Relaxed structures: Sc4N2Se3

Films of Sc4N2Se3 with (010) faces were cut to different thicknesses. Each has the bulk's composition, and bare surfaces. Indices refer to the conventional cell of the ordered crystal (C2/m). The in-plane lattice was held at the bulk's, and all atoms relaxed.

The (010) surface of Sc4N2Se3 (C2/m), 3.7 Å film, relaxed in HSE06:
18
Lattice="9.8643 0.0114 0 -1.6379 9.4178 0 0 0 14.8257" pbc="T T F"
Se 4.113 4.715 5.692
Se 2.239 0.99 6.01
Se 5.987 8.439 6.01
Sc 6.72 3.737 7.092
Sc 1.507 5.692 7.092
N 8.338 2.542 7.203
N -0.112 6.887 7.203
Sc 3.772 2.677 7.257
Sc 4.454 6.752 7.257
Sc 0.341 2.037 7.569
N 5.639 2.184 7.623
N 2.587 7.246 7.623
Sc 7.886 7.392 7.569
Sc 7.258 0.989 7.734
Sc 0.969 8.44 7.734
Se 1.874 3.724 8.816
Se 6.352 5.705 8.816
Se 0 0 9.134

The (010) surface of Sc4N2Se3 (C2/m), 3.7 Å film, relaxed in PBEsol:
18
Lattice="9.7674 -0.0001 0 -1.6326 9.3433 0 0 0 14.8257" pbc="T T F"
Se 4.067 4.672 5.704
Se 2.235 0.959 6.017
Se 5.9 8.385 6.017
Sc 6.651 3.708 7.055
Sc 1.484 5.636 7.055
N 8.254 2.504 7.191
N -0.119 6.839 7.191
Sc 3.715 2.661 7.275
Sc 4.419 6.682 7.275
Sc 0.352 2.01 7.55
N 5.581 2.167 7.634
N 2.554 7.176 7.634
Sc 7.783 7.333 7.55
Sc 7.184 0.964 7.771
Sc 0.951 8.379 7.771
Se 1.833 3.713 8.809
Se 6.302 5.63 8.809
Se 0 0 9.122

The (010) surface of Sc4N2Se3 (C2/m), 3.7 Å film, relaxed in r2SCAN:
18
Lattice="9.9112 0.0139 0 -1.6432 9.3938 0 0 0 14.8257" pbc="T T F"
Se 4.134 4.704 5.68
Se 2.246 0.975 6.024
Se 6.022 8.432 6.024
Sc 6.75 3.73 7.06
Sc 1.518 5.677 7.06
N 8.378 2.54 7.21
Sc 3.789 2.671 7.25
Sc 4.479 6.737 7.25
N -0.11 6.868 7.21
Sc 0.345 2.033 7.576
N 5.667 2.178 7.616
N 2.601 7.23 7.616
Sc 7.923 7.375 7.576
Sc 7.296 0.988 7.766
Sc 0.972 8.42 7.766
Se 1.888 3.729 8.801
Se 6.38 5.679 8.801
Se 0 0 9.146

The (010) surface of Sc4N2Se3 (C2/m), 5.5 Å film, relaxed in HSE06:
27
Lattice="9.8643 0.0114 0 -1.6379 9.4178 0 0 0 16.6513" pbc="T T F"
Se 4.113 4.715 6.316
Se 2.657 1.198 6.352
Se 5.57 8.231 6.352
Sc 0.11 2.072 6.638
Sc 8.117 7.357 6.638
N 8.061 2.196 6.668
Sc 6.438 3.331 6.734
Sc 1.788 6.098 6.734
N 0.165 7.233 6.668
Se 0 0 8.326
Sc 7.339 0.944 8.326
N 5.7 2.383 8.326
Sc 3.586 2.742 8.326
Se 0.936 3.995 8.326
Se 7.29 5.434 8.326
Sc 4.641 6.687 8.326
N 2.527 7.046 8.326
Sc 0.887 8.485 8.326
Sc 6.438 3.331 9.917
Sc 1.788 6.098 9.917
Sc 0.11 2.072 10.013
N 8.061 2.196 9.983
N 0.165 7.233 9.983
Sc 8.117 7.357 10.013
Se 2.657 1.198 10.299
Se 4.113 4.715 10.335
Se 5.57 8.231 10.299

The (010) surface of Sc4N2Se3 (C2/m), 5.5 Å film, relaxed in PBEsol:
27
Lattice="9.7674 -0.0001 0 -1.6326 9.3433 0 0 0 16.6513" pbc="T T F"
Se 4.067 4.672 6.318
Se 2.638 1.189 6.363
Se 5.497 8.154 6.363
Sc 0.121 2.051 6.649
Sc 8.014 7.292 6.649
N 7.967 2.144 6.674
Sc 6.366 3.311 6.735
Sc 1.768 6.032 6.735
N 0.168 7.199 6.674
Se 0 0 8.326
Sc 7.261 0.927 8.326
N 5.633 2.37 8.326
Sc 3.538 2.728 8.326
Se 0.904 3.971 8.326
Se 7.23 5.372 8.326
Sc 4.596 6.615 8.326
N 2.502 6.973 8.326
Sc 0.873 8.416 8.326
Sc 6.366 3.311 9.916
Sc 1.768 6.032 9.916
Sc 0.121 2.051 10.002
N 7.967 2.144 9.978
N 0.168 7.199 9.978
Sc 8.014 7.292 10.002
Se 2.638 1.189 10.288
Se 4.067 4.672 10.334
Se 5.497 8.154 10.288

The (010) surface of Sc4N2Se3 (C2/m), 5.5 Å film, relaxed in r2SCAN:
27
Lattice="9.9112 0.0139 0 -1.6432 9.3938 0 0 0 16.6513" pbc="T T F"
Se 4.134 4.704 6.313
Se 2.673 1.189 6.353
Se 5.595 8.219 6.353
Sc 0.116 2.069 6.636
Sc 8.152 7.339 6.636
N 8.105 2.198 6.667
Sc 6.47 3.333 6.728
Sc 1.798 6.075 6.728
N 0.163 7.21 6.667
Se 0 0 8.326
Sc 7.382 0.943 8.326
N 5.732 2.379 8.326
Sc 3.611 2.73 8.326
Se 0.943 3.984 8.326
Se 7.325 5.424 8.326
Sc 4.657 6.678 8.326
N 2.536 7.029 8.326
Sc 0.886 8.465 8.326
Sc 6.47 3.333 9.923
Sc 1.798 6.075 9.923
Sc 0.116 2.069 10.016
N 8.105 2.198 9.984
N 0.163 7.21 9.984
Sc 8.152 7.339 10.016
Se 2.673 1.189 10.298
Se 4.134 4.704 10.338
Se 5.595 8.219 10.298

The (010) surface of Sc4N2Se3 (C2/m), 7.3 Å film, relaxed in HSE06:
36
Lattice="9.8643 0.0114 0 -1.6379 9.4178 0 0 0 18.477" pbc="T T F"
Se 4.113 4.715 6.167
Se 2.738 0.982 6.314
Se 5.488 8.448 6.314
N 8.193 2.357 6.738
N 0.034 7.072 6.738
Sc 0.222 1.951 6.757
Sc 6.652 3.625 6.813
Sc 1.575 5.804 6.813
Sc 8.004 7.479 6.757
Sc 3.802 2.687 7.998
Sc 4.425 6.742 7.998
Sc 7.377 1.171 8.23
Sc 0.85 8.258 8.23
N 5.831 2.58 8.269
N 2.395 6.849 8.269
Se 1.065 3.737 8.392
Se 7.161 5.692 8.392
Se 0 0 8.509
Se 4.113 4.715 9.968
Se 3.048 0.977 10.085
Se 5.178 8.452 10.085
N 8.146 2.146 10.208
Sc 6.601 3.555 10.247
Sc 1.626 5.874 10.247
N 0.08 7.283 10.208
Sc 0.312 2.028 10.479
Sc 7.915 7.402 10.479
Sc 7.326 1.101 11.664
N 5.785 2.369 11.739
Sc 3.891 2.764 11.72
Sc 4.335 6.665 11.72
N 2.442 7.06 11.739
Sc 0.901 8.328 11.664
Se 1.375 3.733 12.163
Se 6.852 5.696 12.163
Se 0 0 12.31

The (010) surface of Sc4N2Se3 (C2/m), 7.3 Å film, relaxed in PBEsol:
36
Lattice="9.7674 -0.0001 0 -1.6326 9.3433 0 0 0 18.477" pbc="T T F"
Se 4.067 4.672 6.195
Se 2.73 0.961 6.343
Se 5.405 8.383 6.343
N 8.1 2.318 6.744
N 0.035 7.025 6.744
Sc 0.231 1.922 6.767
Sc 6.578 3.605 6.822
Sc 1.557 5.738 6.822
Sc 7.904 7.421 6.767
Sc 3.744 2.67 8.023
Sc 4.391 6.673 8.023
Sc 7.3 1.147 8.247
Sc 0.835 8.196 8.247
N 5.772 2.571 8.293
N 2.363 6.772 8.293
Se 1.029 3.706 8.403
Se 7.105 5.637 8.403
Se 0 0 8.515
Se 4.067 4.672 9.962
Se 3.038 0.966 10.074
Se 5.097 8.377 10.074
N 8.063 2.101 10.184
Sc 6.535 3.525 10.23
Sc 1.6 5.819 10.23
N 0.072 7.242 10.184
Sc 0.323 2.002 10.454
Sc 7.811 7.341 10.454
Sc 7.257 1.067 11.655
N 5.735 2.353 11.733
Sc 3.837 2.749 11.71
Sc 4.298 6.594 11.71
N 2.4 6.99 11.733
Sc 0.878 8.276 11.655
Se 1.338 3.711 12.134
Se 6.797 5.632 12.134
Se 0 0 12.282

The (010) surface of Sc4N2Se3 (C2/m), 7.3 Å film, relaxed in r2SCAN:
36
Lattice="9.9112 0.0139 0 -1.6432 9.3938 0 0 0 18.477" pbc="T T F"
Se 4.134 4.704 6.17
Se 2.756 0.976 6.314
Se 5.512 8.431 6.314
N 8.232 2.355 6.735
N 0.036 7.053 6.735
Sc 0.226 1.948 6.754
Sc 6.679 3.621 6.804
Sc 1.589 5.787 6.804
Sc 8.042 7.46 6.754
Sc 3.822 2.676 7.999
Sc 4.446 6.731 7.999
Sc 7.415 1.162 8.229
Sc 0.853 8.246 8.229
N 5.86 2.569 8.267
N 2.408 6.839 8.267
Se 1.06 3.733 8.391
Se 7.208 5.675 8.391
Se 0 0 8.504
Se 4.134 4.704 9.973
Se 3.074 0.971 10.086
Se 5.194 8.437 10.086
N 8.185 2.149 10.21
Sc 6.631 3.556 10.248
Sc 1.637 5.852 10.248
N 0.082 7.259 10.21
Sc 0.312 2.028 10.478
Sc 7.956 7.38 10.478
Sc 7.366 1.097 11.673
N 5.813 2.363 11.742
Sc 3.908 2.756 11.723
Sc 4.36 6.651 11.723
N 2.455 7.045 11.742
Sc 0.902 8.311 11.673
Se 1.378 3.728 12.163
Se 6.89 5.68 12.163
Se 0 0 12.307
